Relaxed point defects in Y5Si3 (P63/mcm)

Each is one defect in a periodic cell, named by the atoms that it adds and removes. Nearby atoms may have rearranged, and its site needn't be the most stable one. Unless it was free, the lattice is the bulk crystal's, which may come from another functional.

One interstitial Cl atom (ClSi24Y40, net moment 2.7 μB), relaxed in r2SCAN with the lattice free:
65
Lattice="-8.4762 0 6.401 -0.0001 0 -12.8021 -0.0002 -14.6808 -25.6042" pbc="T T T"
Si -5.138 -14.669 -33.643
Y -2.07 -14.669 -33.596
Si -3.31 -14.669 -30.382
Y -1.028 -12.866 -30.419
Y -6.316 -14.669 -30.283
Y -4.229 -12.176 -28.804
Y -0.005 -9.738 -28.811
Y -2.143 -14.669 -27.326
Si -5.148 -14.669 -27.227
Y -7.431 -12.866 -27.19
Si -1.655 -11.778 -27.245
Y -4.197 -12.23 -25.604
Y -6.389 -14.669 -24.013
Si -3.321 -14.669 -23.966
Si -6.802 -11.781 -23.997
Si -2.565 -10.203 -23.993
Y -5.265 -9.115 -23.995
Y -1.064 -12.805 -23.89
Y -4.229 -12.21 -22.403
Y -7.395 -12.805 -20.916
Si -1.657 -11.781 -20.81
Si -5.893 -10.203 -20.814
Y -3.193 -9.115 -20.812
Y -6.299 -7.328 -20.789
Si -0.895 -7.328 -20.79
Cl -8.467 -14.669 -19.203
Y -4.262 -12.23 -19.203
Y -8.467 -9.815 -19.203
Si -6.803 -11.778 -17.562
Si -2.566 -10.212 -17.617
Y -5.264 -9.111 -17.607
Si -7.565 -7.328 -17.636
Y -2.169 -7.328 -17.623
Y -5.264 -5.546 -17.607
Si -2.566 -4.445 -17.617
Y -8.454 -9.738 -15.996
Y -0.004 -4.919 -16.009
Si -5.893 -10.212 -14.388
Y -3.195 -9.111 -14.397
Y -6.29 -7.328 -14.382
Si -0.893 -7.328 -14.369
Y -3.195 -5.546 -14.397
Si -5.893 -4.445 -14.388
Si -1.655 -2.879 -14.443
Y -8.467 -9.77 -12.802
Y -8.467 -4.887 -12.802
Y -4.197 -2.427 -12.801
Si -7.564 -7.328 -11.215
Y -2.16 -7.328 -11.216
Y -5.265 -5.542 -11.193
Si -2.565 -4.454 -11.19
Si -6.801 -2.876 -11.195
Y -1.063 -1.852 -11.088
Y -4.229 -2.447 -9.601
Y -7.395 -1.852 -8.114
Y -3.193 -5.542 -8.01
Si -5.893 -4.454 -8.012
Si -1.657 -2.876 -8.008
Y -8.467 -4.842 -6.401
Y -4.262 -2.427 -6.401
Si -6.803 -2.879 -4.759
Y -1.028 -1.791 -4.815
Y -8.454 -4.919 -3.193
Y -4.229 -2.481 -3.2
Y -7.431 -1.791 -1.586
